Relaxed point defects in ThCu2Ti2O7 (C2/m)

Each is one defect in a periodic cell, named by the atoms that it adds and removes. Nearby atoms may have rearranged, and its site needn't be the most stable one. Unless it was free, the lattice is the bulk crystal's, which may come from another functional.

One Cu vacancy (Cu15O56Th8Ti16, charge -1), loosely relaxed in r2SCAN:
95
Lattice="-10.7721 0 0.0008 -2.6663 10.3823 -5.3724 -2.6663 -10.3823 -5.3724" pbc="T T T"
O -12.369 0.002 -9.613
O -6.968 -0.032 -9.62
Ti -12.074 -2.141 -9.413
Ti -6.694 -2.142 -9.407
Th -14.737 0 -9.425
Th -9.318 0.009 -9.437
Ti -12.076 2.147 -9.404
Ti -6.657 2.236 -9.394
O -13.425 -1.759 -8.06
O -8.039 -1.758 -8.05
O -10.732 -1.482 -8.058
O -5.346 -1.486 -8.056
O -10.733 1.482 -8.058
O -5.345 1.487 -8.055
O -8.04 1.743 -8.061
O -13.43 1.758 -8.064
O -12.335 -6.423 -6.768
O -6.946 -6.43 -6.767
Cu -13.677 -5.186 -6.758
O -9.639 -3.949 -6.79
O -4.253 -3.948 -6.776
O -9.641 3.948 -6.789
O -4.255 3.955 -6.816
Cu -13.681 5.196 -6.764
Cu -5.598 5.192 -6.793
O -12.329 6.432 -6.768
O -6.949 6.433 -6.807
Cu -10.984 -5.188 -6.712
Cu -8.289 -5.189 -6.726
Cu -5.588 -5.194 -6.711
Ti -3.995 -2.15 -6.698
Ti -9.395 -2.147 -6.703
Th -12.132 -0.009 -6.67
Th -6.731 0.004 -6.69
Ti -9.383 2.146 -6.714
Ti -4.006 2.164 -6.713
Cu -10.982 5.191 -6.726
Cu -8.288 5.188 -6.742
O -9.103 0.002 -6.499
O -3.717 0.005 -6.501
O -13.429 -8.753 -5.369
O -8.048 -8.768 -5.368
O -5.352 -8.355 -5.379
O -10.733 -8.327 -5.383
O -8.056 -2.053 -5.37
O -2.67 -2.038 -5.375
O -10.749 -1.611 -5.374
O -5.36 -1.619 -5.37
O -10.742 1.619 -5.373
O -5.358 1.628 -5.372
O -13.438 2.077 -5.381
O -8.051 2.06 -5.374
O -10.742 8.331 -5.377
O -5.372 8.309 -5.364
O -13.436 8.753 -5.372
O -8.054 8.773 -5.373
O -12.392 0.031 -4.238
O -7.005 0.001 -4.245
Th -9.376 0.002 -4.055
Th -3.968 -0.007 -4.056
O -9.164 -6.436 -3.968
Cu -10.534 -5.213 -4.021
Cu -7.816 -5.191 -4.023
Cu -5.098 -5.182 -4.011
O -6.458 -3.951 -3.972
Ti -12.092 -2.23 -4.02
Ti -6.715 -2.151 -4.037
Ti -12.106 2.147 -4.043
Ti -6.713 2.145 -4.033
O -6.468 3.95 -3.96
O -11.851 3.954 -3.981
Cu -10.507 5.195 -4.019
Cu -7.817 5.191 -4.023
Cu -5.129 5.195 -4.036
Cu -2.434 5.19 -4.025
O -9.156 6.436 -3.969
O -3.774 6.431 -3.963
O -3.791 -6.414 -3.911
O -11.807 -3.944 -3.939
O -8.067 -1.754 -2.686
O -2.686 -1.756 -2.682
O -10.759 -1.474 -2.68
O -5.378 -1.487 -2.688
O -10.761 1.498 -2.681
O -5.376 1.486 -2.683
O -8.07 1.757 -2.689
O -2.684 1.776 -2.689
Ti -4.024 -2.152 -1.341
Ti -9.423 -2.148 -1.338
Th -6.765 0.002 -1.312
Th -1.379 0.013 -1.306
Ti -9.418 2.163 -1.328
Ti -4.021 2.151 -1.325
O -9.133 0.003 -1.122
O -3.743 -0.004 -1.143

One Cu vacancy (Cu15O56Th8Ti16, charge +1), loosely relaxed in r2SCAN:
95
Lattice="-10.7721 0 0.0008 -2.6663 10.3823 -5.3724 -2.6663 -10.3823 -5.3724" pbc="T T T"
O -7.056 0.049 -9.669
O -12.293 -0.014 -9.603
Ti -12.095 -2.186 -9.402
Ti -6.697 -2.208 -9.41
Th -14.672 -0.01 -9.439
Th -9.466 -0.046 -9.409
Ti -6.754 1.861 -9.441
Ti -12.079 2.222 -9.412
O -8.048 -1.736 -8.069
O -5.377 -1.48 -8.077
O -5.359 1.475 -8.06
O -13.417 1.739 -8.056
O -13.429 -1.765 -8.045
O -10.753 -1.537 -8.04
O -10.752 1.516 -8.045
O -8.054 1.737 -8.034
Cu -5.588 5.148 -6.906
O -6.956 -6.434 -6.846
Cu -8.289 -5.199 -6.755
Cu -5.605 -5.197 -6.779
O -9.651 -3.982 -6.794
O -4.276 -3.944 -6.814
O -9.623 3.946 -6.789
O -4.236 3.911 -6.805
O -6.929 6.418 -6.796
O -12.355 -6.444 -6.743
Cu -13.709 -5.206 -6.662
Cu -11.004 -5.209 -6.732
Ti -9.392 -2.19 -6.7
Ti -4.041 -2.148 -6.737
Th -12.122 -0.005 -6.678
Ti -9.407 2.149 -6.683
Ti -4.018 2.122 -6.714
Cu -13.664 5.145 -6.71
Cu -10.969 5.181 -6.724
Cu -8.271 5.179 -6.739
O -12.338 6.397 -6.731
Th -6.775 -0.029 -6.626
O -9.17 -0.047 -6.472
O -3.714 -0.031 -6.517
O -2.661 -8.785 -5.361
O -8.052 -8.699 -5.354
O -10.758 -8.392 -5.352
O -5.313 -8.091 -5.351
O -8.045 -2.088 -5.367
O -5.383 -1.62 -5.373
O -10.763 1.617 -5.36
O -5.38 1.582 -5.367
O -8.066 1.988 -5.364
O -2.688 1.974 -5.35
O -5.352 8.339 -5.373
O -8.064 8.716 -5.373
O -2.691 8.778 -5.357
O -2.724 -2.09 -5.34
O -10.773 -1.752 -5.349
O -10.782 8.352 -5.332
O -12.353 -0.078 -4.235
O -7.034 -0.031 -4.183
Cu -4.486 -4.458 -4.064
Ti -12.159 -2.201 -4.066
Th -3.995 -0.014 -4.07
Cu -5.157 5.175 -4.092
O -9.241 -6.333 -3.979
Cu -10.759 -5.253 -4
Cu -7.769 -5.184 -4.031
O -2.724 -5.043 -3.956
O -6.318 -4.016 -3.991
Ti -6.714 -2.221 -4.022
Th -9.384 -0.046 -4.04
Ti -12.112 2.138 -4.032
Ti -6.732 2.141 -4.026
O -11.876 3.925 -3.966
O -6.491 3.932 -4
Cu -10.528 5.163 -3.982
Cu -7.842 5.165 -4.038
Cu -2.448 5.167 -4.031
O -9.182 6.403 -3.964
O -3.797 6.402 -3.978
O -12.245 -4.13 -3.947
O -8.057 -1.855 -2.668
O -2.698 -1.728 -2.669
O -10.776 -1.6 -2.689
O -5.367 -1.498 -2.671
O -10.765 1.467 -2.688
O -5.372 1.482 -2.681
O -2.675 1.694 -2.673
O -8.07 1.772 -2.668
Th -1.38 -0.076 -1.391
Ti -9.421 -2.188 -1.326
Ti -4.044 -2.181 -1.318
Th -6.771 0.003 -1.332
Ti -9.43 2.148 -1.339
Ti -4.024 2.162 -1.329
O -9.138 -0.034 -1.188
O -3.729 0.06 -1.027

One Cu vacancy (Cu15O56Th8Ti16, atomic moments summing to 1 μB), loosely relaxed in r2SCAN:
95
Lattice="-10.7721 0 0.0008 -2.6663 10.3823 -5.3724 -2.6663 -10.3823 -5.3724" pbc="T T T"
O -12.318 -0.011 -9.63
O -6.996 0.016 -9.603
Ti -12.071 -2.154 -9.398
Ti -6.686 -2.145 -9.407
Th -14.705 0 -9.429
Th -9.348 -0.007 -9.431
Ti -12.073 2.161 -9.408
Ti -6.678 2.154 -9.423
O -8.035 -1.768 -8.057
O -10.724 -1.485 -8.051
O -5.34 -1.492 -8.057
O -10.725 1.507 -8.056
O -5.346 1.502 -8.065
O -13.423 1.741 -8.065
O -8.027 1.818 -8.067
O -13.421 -1.738 -8.048
Cu -5.811 4.974 -7.764
O -4.321 3.985 -6.938
O -6.936 -6.407 -6.789
O -9.666 -3.958 -6.759
O -9.592 3.99 -6.768
Cu -13.734 5.207 -6.798
O -6.79 6.372 -6.837
Cu -11.033 -5.177 -6.664
Cu -8.304 -5.191 -6.724
Cu -5.574 -5.177 -6.749
O -4.189 -3.981 -6.701
Ti -3.993 -2.172 -6.695
Ti -9.389 -2.15 -6.699
Th -12.133 0.001 -6.671
Th -6.727 0.009 -6.684
Ti -9.385 2.173 -6.709
Ti -4.009 2.202 -6.716
Cu -10.962 5.206 -6.699
Cu -8.201 5.198 -6.718
O -12.352 6.413 -6.733
O -12.381 -6.411 -6.62
O -9.086 0.007 -6.509
O -3.722 0.022 -6.482
Cu -3.11 -5.403 -5.956
O -13.427 -8.796 -5.371
O -8.041 -8.73 -5.365
O -10.739 -8.359 -5.369
O -5.327 -8.274 -5.389
O -8.04 -2.062 -5.373
O -13.434 -2.026 -5.366
O -10.737 -1.617 -5.361
O -5.362 -1.622 -5.369
O -10.731 1.64 -5.369
O -5.359 1.64 -5.377
O -8.041 2.049 -5.377
O -13.438 2.144 -5.392
O -10.755 8.317 -5.351
O -5.351 8.345 -5.373
O -8.041 8.711 -5.378
O -2.665 8.785 -5.371
O -12.391 0.05 -4.252
O -7.002 0 -4.21
O -3.631 -6.376 -4.084
Cu -5.064 -5.203 -4.111
Th -3.972 -0.007 -4.063
O -9.208 -6.405 -3.964
Cu -10.602 -5.205 -4.005
Cu -7.829 -5.192 -4.01
O -6.439 -3.987 -3.977
Ti -12.09 -2.22 -4.02
Ti -6.711 -2.169 -4.032
Th -9.367 0.012 -4.044
Ti -12.109 2.156 -4.04
Ti -6.71 2.169 -4.035
O -6.452 3.97 -3.974
Cu -10.501 5.186 -3.986
Cu -7.809 5.195 -3.968
Cu -5.101 5.195 -3.97
Cu -2.426 5.19 -4.016
O -3.757 6.435 -3.964
O -11.915 -3.968 -3.917
O -11.848 3.963 -3.927
O -9.158 6.425 -3.911
O -8.054 -1.812 -2.68
O -2.677 -1.735 -2.679
O -10.756 -1.489 -2.682
O -5.359 -1.512 -2.686
O -10.758 1.499 -2.676
O -5.372 1.5 -2.682
O -8.071 1.812 -2.687
O -2.691 1.771 -2.694
Ti -9.412 -2.157 -1.332
Ti -4.014 -2.202 -1.341
Th -6.75 -0.004 -1.323
Th -1.387 -0.005 -1.323
Ti -9.42 2.18 -1.332
Ti -4.029 2.159 -1.339
O -9.096 -0.018 -1.162
O -3.752 0.027 -1.11
